Relaxed structures: Fm-3m TaC(100) on Pnma PtSi(100)

11 cells of TaC(100) on 5 of PtSi(100), with [01-3] along [011]; the film is strained by +0.2% and −2.2% in the plane and +0.4% along its normal. The learned potential PET-MAD placed the film on the substrate, for up to three pairs of terminations. DFT then relaxed up to 6 Å on each side of the interface, with the rest of the substrate held and the rest of the film rigid, and the same atoms of each slab alone.

The interface (66 C, 50 Pt, 50 Si and 66 Ta atoms), relaxed in r2SCAN+rVV10:
232
Lattice="3.6061 5.9317 0 -14.4246 5.9317 0 0 0 40.32" pbc="T T F"
Si -13.532 6.442 7.071
Si -9.926 6.442 7.071
Si -6.319 6.442 7.071
Si -2.713 6.442 7.071
Si 0.893 6.442 7.071
Pt -0.911 1.81 7.886
Pt -11.729 7.742 7.886
Pt -8.123 7.742 7.886
Pt -4.517 7.742 7.886
Pt -0.911 7.742 7.886
Pt -9.924 4.213 7.993
Pt -6.318 4.213 7.993
Pt -2.712 4.213 7.993
Pt 0.895 4.213 7.993
Pt -9.924 10.145 7.993
Si -11.725 5.472 8.835
Si -8.119 5.472 8.835
Si -4.513 5.472 8.835
Si -0.907 5.472 8.835
Si 2.699 5.472 8.835
Si -2.709 2.467 9.667
Si 0.897 2.467 9.667
Si -9.921 8.399 9.667
Si -6.315 8.399 9.667
Si -2.709 8.399 9.667
Pt -0.907 1.109 10.723
Pt -11.726 7.041 10.723
Pt -8.12 7.041 10.723
Pt -4.513 7.041 10.723
Pt -0.907 7.041 10.723
Pt -9.924 4.755 10.812
Pt -6.318 4.755 10.812
Pt -2.712 4.755 10.812
Pt 0.894 4.755 10.812
Pt -9.924 10.687 10.812
Si -8.119 3.408 11.687
Si -4.513 3.408 11.687
Si -0.907 3.408 11.687
Si -11.725 9.34 11.687
Si -8.119 9.34 11.687
Si -13.523 6.422 12.553
Si -9.917 6.422 12.553
Si -6.311 6.422 12.553
Si -2.705 6.422 12.553
Si 0.902 6.422 12.553
Pt -0.901 1.819 13.52
Pt -11.72 7.751 13.52
Pt -8.114 7.751 13.52
Pt -4.508 7.751 13.52
Pt -0.901 7.751 13.52
Pt -9.917 4.113 13.577
Pt -6.311 4.113 13.577
Pt -2.705 4.113 13.577
Pt 0.901 4.113 13.577
Pt -9.917 10.044 13.577
Si -11.72 5.441 14.543
Si -8.114 5.441 14.543
Si -4.508 5.441 14.543
Si -0.902 5.441 14.543
Si 2.705 5.441 14.543
Si -2.7 2.505 15.364
Si 0.947 2.484 15.352
Si -6.33 8.424 15.356
Si -2.707 8.425 15.369
Si -9.908 8.469 15.401
Pt -0.858 1.18 16.272
Pt 0.918 4.799 16.33
Pt -11.671 7.104 16.294
Pt -8.101 7.125 16.316
Pt -4.516 7.085 16.286
Pt -0.884 7.09 16.295
Pt -9.912 4.818 16.362
Pt -6.368 4.808 16.384
Pt -2.72 4.828 16.368
Pt -9.917 10.762 16.447
Si -8.141 3.44 17.259
Si -4.465 3.387 17.333
Si -0.903 3.518 17.276
Si -11.682 9.357 17.385
Si -8.165 9.41 17.401
Si 0.876 6.42 18.113
Si -2.764 6.407 18.217
Si -9.898 6.343 18.293
Si -6.568 6.434 18.346
Si -13.639 6.522 18.274
Pt -1.077 1.954 19.025
Pt -4.612 7.744 19.026
Pt -6.029 4.05 19.08
Pt 1.021 4.096 19.118
Pt -11.712 7.581 19.131
Pt -6.451 10.042 19.136
Pt -0.9 7.435 19.195
Pt -8.372 7.853 19.156
Pt -2.957 4.236 19.258
Pt -10.223 10.271 19.351
Si -0.902 5.033 20.05
Si -11.835 5.343 20.07
Si -4.699 5.628 20.117
Si 2.345 5.781 20.107
Si -7.998 3.891 20.21
C -0.841 4.488 21.926
C 1.774 6.055 21.921
C 0.78 1.746 22.006
Ta -1.338 2.278 22.011
C -3.467 2.847 21.984
Ta 1.28 3.837 22.039
C -7.748 3.938 22.04
C -11.989 5.01 21.975
C -5.143 5.551 21.962
C -9.39 6.621 21.97
C -2.513 7.163 21.997
C -6.755 8.239 22.017
Ta -8.923 8.723 22.017
C -11.028 9.303 22.025
Ta -5.572 3.344 22.058
Ta -9.924 4.471 22.088
Ta -2.963 4.948 22.129
Ta -7.309 6.202 22.126
Ta -0.421 6.74 22.106
Ta -11.505 7.242 22.084
Ta -4.601 7.679 22.093
Ta -10.457 11.409 22.163
C -1.343 2.305 24.203
C -5.612 3.391 24.22
Ta -7.752 3.914 24.239
C 1.273 3.924 24.222
Ta -0.846 4.463 24.215
Ta -11.992 5.013 24.247
Ta -5.109 5.55 24.23
C -7.253 6.095 24.221
Ta 1.771 6.084 24.214
C -8.89 8.783 24.21
Ta 0.77 1.768 24.273
Ta -3.469 2.844 24.278
C -9.873 4.473 24.257
C -2.982 5.002 24.265
Ta -9.392 6.626 24.277
C -0.362 6.623 24.254
C -11.517 7.162 24.257
Ta -2.497 7.166 24.267
C -4.631 7.698 24.252
Ta -6.772 8.267 24.272
Ta -11.021 9.303 24.29
C -10.53 11.47 24.278
Ta -1.357 2.308 26.448
Ta -7.255 6.086 26.45
C 0.776 1.77 26.501
C -3.484 2.845 26.498
Ta -5.612 3.39 26.452
C -7.744 3.929 26.494
Ta 1.268 3.926 26.46
Ta -9.873 4.465 26.465
C -0.86 4.462 26.483
C -12.009 5.003 26.495
Ta -2.991 5.003 26.454
C -5.124 5.544 26.488
C 1.759 6.08 26.482
C -9.386 6.622 26.503
Ta -0.371 6.619 26.458
Ta -11.517 7.157 26.471
C -2.502 7.163 26.5
Ta -4.631 7.704 26.454
C -6.763 8.24 26.498
Ta -8.894 8.781 26.465
C -11.029 9.318 26.506
Ta -10.536 11.476 26.457
Ta 0.777 1.769 28.714
C -1.354 2.308 28.714
Ta -3.485 2.847 28.714
C -5.616 3.387 28.714
Ta -7.747 3.926 28.714
C 1.268 3.926 28.714
C -9.878 4.465 28.714
Ta -0.863 4.465 28.714
Ta -12.009 5.004 28.714
C -2.993 5.004 28.714
Ta -5.124 5.544 28.714
C -7.255 6.083 28.714
Ta 1.76 6.083 28.714
Ta -9.386 6.622 28.714
C -0.371 6.622 28.714
C -11.517 7.161 28.714
Ta -2.502 7.161 28.714
C -4.633 7.701 28.714
Ta -6.763 8.24 28.714
C -8.894 8.779 28.714
Ta -11.025 9.318 28.714
C -10.534 11.475 28.714
Ta -1.355 2.309 30.891
Ta -5.617 3.387 30.891
Ta 1.267 3.927 30.891
Ta -9.879 4.466 30.891
Ta -2.994 5.005 30.891
Ta -7.256 6.083 30.891
Ta -0.372 6.623 30.891
Ta -11.518 7.162 30.891
Ta -4.633 7.701 30.891
Ta -8.895 8.78 30.891
Ta -10.534 11.476 30.891
C 0.775 1.77 30.969
C -3.487 2.849 30.969
C -7.749 3.927 30.969
C -0.864 4.467 30.969
C -12.011 5.006 30.969
C -5.126 5.545 30.969
C 1.758 6.084 30.969
C -9.388 6.624 30.969
C -2.503 7.163 30.969
C -6.765 8.241 30.969
C -11.027 9.32 30.969
Ta 0.78 1.774 33.033
Ta -3.481 2.852 33.033
Ta -7.743 3.931 33.033
Ta -0.859 4.47 33.033
Ta -12.005 5.009 33.033
Ta -5.12 5.548 33.033
Ta 1.764 6.088 33.033
Ta -9.382 6.627 33.033
Ta -2.498 7.166 33.033
Ta -6.76 8.245 33.033
Ta -11.021 9.323 33.033
C -1.35 2.311 33.265
C -5.612 3.39 33.265
C 1.272 3.929 33.265
C -9.874 4.468 33.265
C -2.989 5.007 33.265
C -7.251 6.086 33.265
C -0.367 6.625 33.265
C -11.513 7.164 33.265
C -4.628 7.704 33.265
C -8.89 8.782 33.265
C -10.53 11.478 33.265

The strained slab of Fm-3m TaC(100) alone (66 C and 66 Ta atoms), relaxed in r2SCAN+rVV10:
132
Lattice="3.6061 5.9317 0 -14.4246 5.9317 0 0 0 25.6" pbc="T T F"
C 0.745 1.797 7.152
C -3.517 2.875 7.152
C -7.779 3.954 7.152
C -0.895 4.493 7.152
C -12.041 5.032 7.152
C -5.156 5.571 7.152
C 1.728 6.111 7.152
C -9.418 6.65 7.152
C -2.534 7.189 7.152
C -6.796 8.267 7.152
C -11.057 9.346 7.152
Ta -1.386 2.336 7.349
Ta -5.648 3.414 7.349
Ta 1.236 3.953 7.349
Ta -9.91 4.493 7.349
Ta -3.025 5.032 7.349
Ta -7.287 6.111 7.349
Ta -0.403 6.65 7.349
Ta -11.549 7.189 7.349
Ta -4.665 7.728 7.349
Ta -8.926 8.807 7.349
Ta -10.566 11.503 7.349
C -1.386 2.336 9.42
C -5.648 3.414 9.42
C 1.236 3.954 9.42
C -9.91 4.493 9.42
C -3.025 5.032 9.42
C -7.287 6.111 9.42
C -0.403 6.65 9.42
C -11.549 7.189 9.42
C -4.665 7.728 9.42
C -8.926 8.807 9.42
C -10.566 11.503 9.42
Ta 0.745 1.797 9.493
Ta -3.517 2.875 9.493
Ta -7.779 3.954 9.493
Ta -0.894 4.493 9.493
Ta -12.041 5.032 9.493
Ta -5.156 5.571 9.493
Ta 1.728 6.111 9.493
Ta -9.418 6.65 9.493
Ta -2.534 7.189 9.493
Ta -6.795 8.268 9.493
Ta -11.057 9.346 9.493
Ta -1.387 2.336 11.646
Ta -5.649 3.415 11.646
Ta 1.236 3.953 11.646
Ta -9.91 4.493 11.646
Ta -3.025 5.032 11.646
Ta -7.288 6.111 11.646
Ta -0.403 6.65 11.646
Ta -11.55 7.189 11.646
Ta -4.665 7.729 11.646
Ta -8.927 8.807 11.646
Ta -10.566 11.503 11.646
C 0.744 1.797 11.707
C -3.518 2.875 11.707
C -7.779 3.954 11.707
C -0.895 4.493 11.707
C -12.041 5.032 11.707
C -5.157 5.572 11.707
C 1.728 6.111 11.707
C -9.418 6.65 11.707
C -2.534 7.189 11.707
C -6.796 8.268 11.707
C -11.058 9.346 11.707
Ta 0.744 1.797 13.914
C -1.387 2.336 13.914
Ta -3.517 2.875 13.914
C -5.648 3.414 13.914
Ta -7.779 3.954 13.914
C 1.236 3.954 13.914
C -9.91 4.493 13.914
Ta -0.895 4.493 13.914
Ta -12.041 5.032 13.914
C -3.026 5.032 13.914
Ta -5.157 5.572 13.914
C -7.287 6.111 13.914
Ta 1.728 6.111 13.914
Ta -9.418 6.65 13.914
C -0.403 6.65 13.914
C -11.549 7.189 13.914
Ta -2.534 7.189 13.914
C -4.665 7.728 13.914
Ta -6.796 8.268 13.914
C -8.927 8.807 13.914
Ta -11.058 9.346 13.914
C -10.566 11.503 13.914
Ta -1.387 2.337 16.091
Ta -5.649 3.415 16.091
Ta 1.235 3.954 16.091
Ta -9.911 4.494 16.091
Ta -3.027 5.033 16.091
Ta -7.288 6.111 16.091
Ta -0.404 6.651 16.091
Ta -11.55 7.19 16.091
Ta -4.666 7.729 16.091
Ta -8.928 8.808 16.091
Ta -10.567 11.504 16.091
C 0.743 1.798 16.169
C -3.519 2.877 16.169
C -7.781 3.955 16.169
C -0.896 4.495 16.169
C -12.043 5.034 16.169
C -5.158 5.573 16.169
C 1.726 6.112 16.169
C -9.42 6.651 16.169
C -2.536 7.191 16.169
C -6.797 8.269 16.169
C -11.059 9.348 16.169
Ta 0.748 1.802 18.233
Ta -3.514 2.88 18.233
Ta -7.775 3.959 18.233
Ta -0.891 4.498 18.233
Ta -12.037 5.037 18.233
Ta -5.153 5.576 18.233
Ta 1.732 6.115 18.233
Ta -9.415 6.655 18.233
Ta -2.53 7.194 18.233
Ta -6.792 8.273 18.233
Ta -11.054 9.351 18.233
C -1.382 2.339 18.465
C -5.644 3.417 18.465
C 1.24 3.957 18.465
C -9.906 4.496 18.465
C -3.021 5.035 18.465
C -7.283 6.114 18.465
C -0.399 6.653 18.465
C -11.545 7.192 18.465
C -4.661 7.731 18.465
C -8.922 8.81 18.465
C -10.562 11.506 18.465
